Relaxed structures: I41/a SrWO4(001) on Fd-3m La2Sn2O7(100)

2 cells of SrWO4(001) on 1 of La2Sn2O7(100), with [1-10] along [011]; the film is strained by −1.0% and −1.0% in the plane and +0.6% along its normal. The learned potential PET-MAD placed the film on the substrate, for up to three pairs of terminations. DFT then relaxed up to 6 Å on each side of the interface, with the rest of the substrate held and the rest of the film rigid, and the same atoms of each slab alone.

The interface (14 La, 105 O, 14 Sn, 14 Sr and 14 W atoms), relaxed in r2SCAN+rVV10:
161
Lattice="7.5693 0 0 0 7.5693 0 0 0 56" pbc="T T F"
O 2.099 5.888 7.24
O 5.457 5.877 7.231
La 7.564 5.438 8.078
Sn 3.781 5.92 8.249
O 3.782 0.034 9.431
O 7.566 7.157 9.584
O 2.341 5.162 9.72
O 5.231 5.166 9.72
O 0 3.719 10.172
La 1.871 7.433 10.804
La 5.694 7.432 10.805
Sn 1.823 3.87 11.111
Sn 5.745 3.87 11.109
O 3.784 3.662 11.839
O 1.549 2.185 12.2
O 6.021 2.187 12.2
O 3.783 7.54 12.31
O 1.559 5.381 12.395
O 6.011 5.38 12.393
O 7.566 0.009 12.826
Sn 0 1.873 13.633
La 3.784 1.853 13.608
Sn 0 5.726 13.7
La 3.785 5.713 13.667
O 0 3.785 14.509
O 1.554 1.554 14.987
O 6.015 1.554 14.987
O 3.785 3.785 14.987
O 1.554 6.015 14.987
O 6.015 6.015 14.987
O 3.785 0 15.465
Sn 1.892 0 16.325
Sn 5.677 0 16.325
La 1.892 3.785 16.325
La 5.677 3.785 16.325
O 0 0 17.185
O 2.23 1.554 17.663
O 5.339 1.554 17.663
O 0 3.785 17.663
O 2.23 6.015 17.663
O 5.339 6.015 17.663
O 3.785 3.785 18.141
La 0 1.892 19.001
Sn 3.785 1.892 19.001
La 0 5.677 19.001
Sn 3.785 5.677 19.001
O 3.785 0 19.861
O 0 0 20.339
O 2.23 2.23 20.339
O 5.339 2.23 20.339
O 2.23 5.339 20.339
O 5.339 5.339 20.339
O 0 3.785 20.817
La 5.627 0.001 21.643
Sn 5.629 3.786 21.628
La 1.93 0.001 21.716
Sn 1.913 3.785 21.694
O 3.777 3.786 22.497
O 5.969 2.224 22.934
O 5.977 5.345 22.941
O 3.811 0.003 23.01
O 1.59 2.221 23.103
O 1.601 5.353 23.107
O 0.124 0.003 23.504
Sn 7.476 1.95 24.211
Sn 7.492 5.618 24.213
La 3.905 1.916 24.506
La 3.92 5.669 24.517
O 0.096 3.779 25.073
O 6.194 1.48 25.64
O 4.158 3.791 25.68
O 6.246 6.099 25.661
O 3.877 0.006 25.908
Sn 5.519 0.006 27.11
La 6.033 3.794 27.163
O 5.652 5.93 28.19
O 6.02 1.557 28.259
O 3.732 0.422 28.809
O 4.301 3.455 28.897
O 0.137 4.045 28.905
O 0.694 6.978 28.914
W 4.186 1.866 29.773
W 0.247 5.578 29.885
Sr 0.289 1.705 29.962
Sr 4.035 5.703 29.995
O 2.698 2.156 30.724
O 5.494 1.522 30.949
O 1.69 5.282 30.889
O 6.415 5.942 30.939
O 7.401 3.352 31.9
O 4.515 4.094 31.935
O 0.752 0.296 31.966
O 3.606 7.152 31.976
Sr 2.181 3.688 32.866
W 5.963 3.712 32.903
Sr 5.957 7.501 32.916
W 2.174 7.488 32.971
O 2.528 1.385 33.927
O 5.614 2.269 33.897
O 6.325 5.153 33.893
O 1.824 6.016 33.922
O 7.548 0.376 34.877
O 0.594 3.253 34.878
O 3.763 4.16 34.877
O 4.378 7.038 34.878
W 0.284 1.814 35.886
Sr 4.069 1.814 35.89
Sr 0.284 5.599 35.89
W 4.069 5.599 35.886
O 1.721 1.503 36.895
O 6.418 2.119 36.899
O 5.505 5.287 36.895
O 2.634 5.904 36.899
O 4.527 0.227 37.857
O 3.614 3.394 37.861
O 0.743 4.011 37.857
O 7.399 7.179 37.861
W 2.178 3.706 38.871
Sr 5.963 3.707 38.867
Sr 2.178 7.492 38.867
W 5.963 7.49 38.871
O 6.271 1.361 39.877
O 1.872 2.268 39.881
O 2.486 5.146 39.877
O 5.657 6.053 39.881
O 3.763 0.376 40.834
O 4.378 3.253 40.834
O 7.548 4.16 40.834
O 0.594 7.038 40.834
Sr 0.284 1.814 41.846
W 4.069 1.814 41.842
W 0.284 5.599 41.842
Sr 4.069 5.599 41.846
O 5.505 1.503 42.851
O 2.634 2.119 42.855
O 1.721 5.287 42.851
O 6.418 5.904 42.855
O 0.736 0.264 43.849
O 4.521 4.049 43.849
O 7.402 3.361 43.85
O 3.618 7.145 43.85
Sr 2.177 3.707 44.843
W 5.961 3.706 44.841
W 2.177 7.49 44.841
Sr 5.961 7.492 44.843
O 2.501 1.379 45.818
O 5.636 2.249 45.819
O 6.286 5.164 45.818
O 1.851 6.033 45.819
O 7.541 0.295 46.827
O 0.593 3.332 46.825
O 3.756 4.079 46.827
O 4.378 7.116 46.825
W 0.279 1.814 47.751
Sr 4.063 1.812 47.801
Sr 0.279 5.597 47.801
W 4.064 5.599 47.751
O 1.708 1.572 48.757
O 6.418 2.065 48.753
O 5.492 5.356 48.757
O 2.633 5.849 48.753

The strained slab of I41/a SrWO4(001) alone (56 O, 14 Sr and 14 W atoms), relaxed in r2SCAN+rVV10:
84
Lattice="7.5693 0 0 0 7.5693 0 0 0 33.6" pbc="T T F"
O 3.807 0.408 6.927
O 4.29 3.245 6.926
O 0.022 4.192 6.927
O 0.506 7.03 6.926
Sr 0.265 1.827 7.876
W 4.049 1.827 7.945
W 0.265 5.611 7.945
Sr 4.05 5.611 7.876
O 5.573 1.525 8.869
O 2.526 2.129 8.87
O 1.789 5.31 8.869
O 6.311 5.913 8.87
O 0.697 0.249 9.844
O 7.404 3.404 9.843
O 4.481 4.034 9.844
O 3.619 7.188 9.843
Sr 2.158 3.72 10.839
W 5.943 3.719 10.826
W 2.158 7.504 10.826
Sr 5.943 7.504 10.839
O 2.494 1.374 11.823
O 5.61 2.28 11.825
O 6.279 5.159 11.823
O 1.825 6.065 11.825
O 7.529 0.388 12.81
O 0.576 3.265 12.811
O 3.745 4.172 12.81
O 4.36 7.05 12.811
W 0.266 1.826 13.819
Sr 4.05 1.826 13.823
Sr 0.266 5.611 13.823
W 4.051 5.611 13.819
O 1.702 1.515 14.828
O 6.4 2.131 14.832
O 5.487 5.3 14.828
O 2.615 5.916 14.832
O 4.509 0.239 15.79
O 3.596 3.406 15.795
O 0.724 4.024 15.79
O 7.38 7.191 15.795
W 2.159 3.718 16.804
Sr 5.944 3.719 16.8
Sr 2.16 7.504 16.8
W 5.944 7.503 16.804
O 6.252 1.373 17.811
O 1.854 2.281 17.815
O 2.468 5.158 17.811
O 5.638 6.065 17.815
O 3.745 0.388 18.767
O 4.36 3.265 18.767
O 7.529 4.172 18.767
O 0.576 7.05 18.767
Sr 0.266 1.826 19.78
W 4.051 1.826 19.775
W 0.266 5.611 19.775
Sr 4.05 5.611 19.78
O 5.487 1.515 20.784
O 2.615 2.131 20.789
O 1.702 5.3 20.784
O 6.4 5.916 20.789
O 0.718 0.276 21.782
O 7.384 3.373 21.784
O 4.502 4.061 21.782
O 3.599 7.158 21.784
Sr 2.158 3.719 22.776
W 5.943 3.718 22.774
W 2.158 7.502 22.774
Sr 5.943 7.504 22.776
O 2.483 1.391 23.751
O 5.618 2.261 23.753
O 6.267 5.176 23.751
O 1.833 6.045 23.753
O 7.523 0.307 24.76
O 0.575 3.344 24.758
O 3.738 4.091 24.76
O 4.36 7.128 24.758
W 0.261 1.826 25.684
Sr 4.045 1.824 25.735
Sr 0.26 5.609 25.735
W 4.045 5.611 25.684
O 1.689 1.584 26.69
O 6.399 2.077 26.686
O 5.474 5.369 26.69
O 2.615 5.861 26.686

The interface (14 La, 105 O, 14 Sn, 14 Sr and 14 W atoms), relaxed in r2SCAN+rVV10:
161
Lattice="7.5693 0 0 0 7.5693 0 0 0 56" pbc="T T F"
O 2.371 5.312 7.294
La 0.355 5.143 8.509
Sn 3.703 5.51 8.678
O 5.357 4.564 9.261
O 4.165 7.289 9.366
O 0.045 7.038 9.538
O 2.5 2.347 9.874
O 2.227 5.332 10.001
O 0.009 3.722 10.367
La 2.046 0.318 10.667
La 5.886 7.566 10.997
Sn 1.935 3.702 11.204
Sn 5.741 3.844 11.175
O 3.889 3.81 11.997
O 3.84 0.027 12.286
O 6.057 2.164 12.255
O 6.036 5.465 12.3
O 1.599 2.163 12.488
O 1.573 5.165 12.569
O 0.005 0 12.9
La 3.775 1.84 13.736
Sn 0.011 5.699 13.75
La 3.709 5.725 13.685
Sn 0.015 1.865 13.755
O 0 3.785 14.59
O 1.554 1.554 15.068
O 6.015 1.554 15.068
O 3.785 3.785 15.068
O 1.554 6.015 15.068
O 6.015 6.015 15.068
O 3.785 0 15.546
Sn 1.892 0 16.406
Sn 5.677 0 16.406
La 1.892 3.785 16.406
La 5.677 3.785 16.406
O 0 0 17.266
O 2.23 1.554 17.744
O 5.339 1.554 17.744
O 0 3.785 17.744
O 2.23 6.015 17.744
O 5.339 6.015 17.744
O 3.785 3.785 18.222
La 0 1.892 19.082
Sn 3.785 1.892 19.082
La 0 5.677 19.082
Sn 3.785 5.677 19.082
O 3.785 0 19.942
O 0 0 20.42
O 2.23 2.23 20.42
O 5.339 2.23 20.42
O 2.23 5.339 20.42
O 5.339 5.339 20.42
O 0 3.785 20.898
La 1.939 0.026 21.746
Sn 1.915 3.77 21.734
Sn 5.652 3.765 21.746
La 5.628 0.077 21.787
O 3.778 3.772 22.586
O 1.596 2.196 23.011
O 6.141 2.22 22.997
O 5.89 5.338 23.146
O 1.611 5.328 23.197
O 3.761 7.559 23.162
O 7.536 7.49 23.508
Sn 0.08 1.846 24.331
Sn 7.5 5.63 24.275
La 3.773 5.528 24.456
La 3.516 1.793 24.783
O 0.073 3.805 25.075
O 6.059 1.544 25.641
O 1.467 1.341 25.656
O 4.308 3.817 25.889
O 4.052 7.281 26.012
O 6.728 5.994 26.167
Sn 5.779 0 26.9
La 6.251 3.542 26.937
O 6.344 1.4 28.273
O 4.739 7.186 28.749
O 4.353 2.906 28.91
O 0.673 3.729 28.862
O 0.176 6.489 28.938
W 4.722 1.305 29.641
Sr 0.73 1.285 29.739
W 0.498 5.108 29.971
Sr 4.259 5.131 29.974
O 3.157 0.918 30.461
O 5.915 1.527 30.943
O 6.574 4.746 30.897
O 2.034 5.399 30.868
O 1.095 2.833 31.795
O 0.178 7.252 31.802
O 3.943 3.557 31.899
O 4.815 6.619 31.909
Sr 6.28 3.175 32.84
Sr 2.511 7.036 32.796
W 6.297 6.98 32.828
W 2.487 3.228 32.851
O 5.979 0.852 33.834
O 2.843 1.765 33.814
O 2.121 4.689 33.813
O 6.636 5.543 33.826
O 0.302 2.759 34.794
O 4.702 3.666 34.795
O 4.087 6.544 34.794
O 0.918 7.451 34.795
W 0.608 1.321 35.802
Sr 4.393 1.321 35.807
Sr 0.608 5.105 35.807
W 4.393 5.105 35.802
O 6.742 1.016 36.816
O 2.045 1.632 36.812
O 2.957 4.8 36.816
O 5.829 5.417 36.812
O 4.851 2.908 37.774
O 0.153 3.525 37.778
O 1.066 6.693 37.774
O 3.938 7.31 37.778
Sr 2.502 3.212 38.783
W 6.286 3.214 38.788
W 2.502 6.998 38.788
Sr 6.286 6.997 38.783
O 2.196 0.866 39.798
O 6.594 1.774 39.794
O 5.981 4.651 39.798
O 2.81 5.559 39.794
O 4.087 2.759 40.75
O 0.918 3.666 40.751
O 0.302 6.544 40.75
O 4.702 7.451 40.751
Sr 0.608 1.321 41.763
W 4.393 1.321 41.759
W 0.608 5.105 41.759
Sr 4.393 5.105 41.763
O 2.957 1.016 42.772
O 5.829 1.632 42.768
O 6.742 4.8 42.772
O 2.045 5.417 42.768
O 1.06 2.871 43.765
O 3.941 3.559 43.767
O 4.844 6.656 43.765
O 0.157 7.343 43.767
W 2.501 3.214 44.758
Sr 6.285 3.213 44.759
Sr 2.5 6.997 44.759
W 6.285 6.999 44.758
O 5.96 0.886 45.736
O 2.825 1.756 45.735
O 2.175 4.671 45.736
O 6.609 5.54 45.735
O 0.295 2.84 46.744
O 4.702 3.588 46.742
O 4.08 6.625 46.744
O 0.917 7.372 46.742
W 0.603 1.321 47.668
Sr 4.387 1.323 47.718
Sr 0.603 5.107 47.718
W 4.387 5.106 47.668
O 6.742 1.07 48.67
O 2.031 1.563 48.674
O 2.957 4.855 48.67
O 5.816 5.348 48.674

The interface (14 La, 105 O, 14 Sn, 14 Sr and 14 W atoms), relaxed in r2SCAN+rVV10:
161
Lattice="7.5693 0 0 0 7.5693 0 0 0 53.76" pbc="T T F"
Sn 3.788 1.858 6.861
La 7.564 5.153 6.89
O 3.788 7.557 7.421
O 7.568 7.235 7.652
O 2.194 2.33 7.9
O 5.38 2.328 7.904
O 1.998 5.298 7.945
O 5.567 5.295 7.945
O 0 3.703 8.69
La 1.86 7.494 8.987
La 5.706 7.495 8.992
Sn 1.9 3.805 9.331
Sn 5.671 3.805 9.334
O 3.785 3.799 10.136
O 3.782 7.556 10.456
O 1.6 2.229 10.625
O 5.968 2.231 10.626
O 1.589 5.351 10.656
O 5.979 5.352 10.653
O 7.565 0.002 11.014
Sn -0.001 1.875 11.887
La 3.782 1.855 11.851
Sn 0 5.702 11.909
La 3.783 5.716 11.875
O 0 3.785 12.772
O 1.554 1.554 13.25
O 6.015 1.554 13.25
O 3.785 3.785 13.25
O 1.554 6.015 13.25
O 6.015 6.015 13.25
O 3.785 0 13.728
Sn 1.892 0 14.588
Sn 5.677 0 14.588
La 1.892 3.785 14.588
La 5.677 3.785 14.588
O 0 0 15.448
O 2.23 1.554 15.926
O 5.339 1.554 15.926
O 0 3.785 15.926
O 2.23 6.015 15.926
O 5.339 6.015 15.926
O 3.785 3.785 16.404
La 0 1.892 17.264
Sn 3.785 1.892 17.264
La 0 5.677 17.264
Sn 3.785 5.677 17.264
O 3.785 0 18.124
O 0 0 18.602
O 2.23 2.23 18.602
O 5.339 2.23 18.602
O 2.23 5.339 18.602
O 5.339 5.339 18.602
O 0 3.785 19.08
Sn 1.891 3.795 19.919
Sn 5.677 3.76 19.932
La 1.927 7.514 19.949
La 5.655 7.529 19.957
O 3.778 3.784 20.818
O 1.594 2.189 21.177
O 5.997 5.323 21.204
O 5.991 2.177 21.309
O 1.581 5.332 21.312
O 3.805 7.483 21.409
O 7.562 7.526 21.672
Sn 0.085 1.837 22.504
La 3.69 1.972 22.557
Sn 7.524 5.655 22.559
La 3.847 5.524 22.743
O 0.063 3.72 23.177
O 1.765 1.24 23.685
O 5.897 5.868 23.818
O 4.27 3.607 23.982
O 6.739 1.358 24.327
O 1.12 6.026 24.265
La 6.219 3.82 25.032
Sn 0.739 0.223 25.07
O 2.191 0.312 26.555
O 5.421 5.56 26.763
O 7.356 0.167 26.924
O 0.955 2.922 27.036
O 4.93 2.965 27.118
Sr 4.755 0.503 27.526
W 1.067 1.357 27.891
Sr 1.108 5.27 27.865
W 4.965 4.473 28.111
O 3.468 5.355 28.648
O 2.547 1.186 28.935
O 6.498 4.644 29.015
O 7.334 1.457 29.119
O 4.483 3.062 29.774
O 5.347 7.239 29.823
O 1.564 3.684 29.903
O 0.753 6.595 29.861
W 3.004 3.212 30.814
Sr 3.038 6.979 30.829
W 6.83 6.959 30.796
Sr 6.849 3.108 30.904
O 2.703 1.746 31.791
O 3.373 4.617 31.843
O 6.492 5.532 31.805
O 7.144 0.778 31.871
O 5.247 2.712 32.816
O 0.847 3.619 32.816
O 1.462 6.496 32.816
O 4.631 7.403 32.816
Sr 1.152 1.273 33.829
W 4.937 1.273 33.824
W 1.153 5.057 33.824
Sr 4.937 5.057 33.829
O 6.374 0.961 34.833
O 3.502 1.578 34.838
O 2.589 4.746 34.833
O 7.286 5.362 34.838
O 0.698 2.853 35.8
O 5.396 3.47 35.796
O 4.482 6.637 35.8
O 1.611 7.255 35.796
Sr 3.046 3.166 36.805
W 6.831 3.164 36.809
W 3.046 6.949 36.809
Sr 6.831 6.95 36.805
O 3.354 0.82 37.816
O 6.525 1.727 37.82
O 7.139 4.604 37.816
O 2.74 5.512 37.82
O 1.462 2.712 38.773
O 4.631 3.619 38.772
O 5.247 6.496 38.773
O 0.847 7.403 38.772
W 1.153 1.273 39.78
Sr 4.937 1.273 39.785
Sr 1.152 5.057 39.785
W 4.937 5.057 39.78
O 2.589 0.961 40.79
O 7.286 1.578 40.794
O 6.374 4.746 40.79
O 3.502 5.362 40.794
O 4.486 2.819 41.789
O 1.604 3.507 41.787
O 0.701 6.604 41.789
O 5.389 7.292 41.787
W 3.045 3.164 42.78
Sr 6.83 3.165 42.781
W 6.83 6.949 42.78
Sr 3.045 6.95 42.781
O 7.154 0.838 43.757
O 2.72 1.707 43.758
O 3.369 4.622 43.757
O 6.504 5.492 43.758
O 5.246 2.79 44.763
O 0.84 3.538 44.766
O 1.462 6.575 44.763
O 4.625 7.322 44.766
Sr 1.147 1.271 45.74
W 4.932 1.272 45.69
W 1.147 5.057 45.69
Sr 4.932 5.055 45.74
O 6.361 1.03 46.695
O 3.501 1.523 46.692
O 2.576 4.815 46.695
O 7.286 5.308 46.692
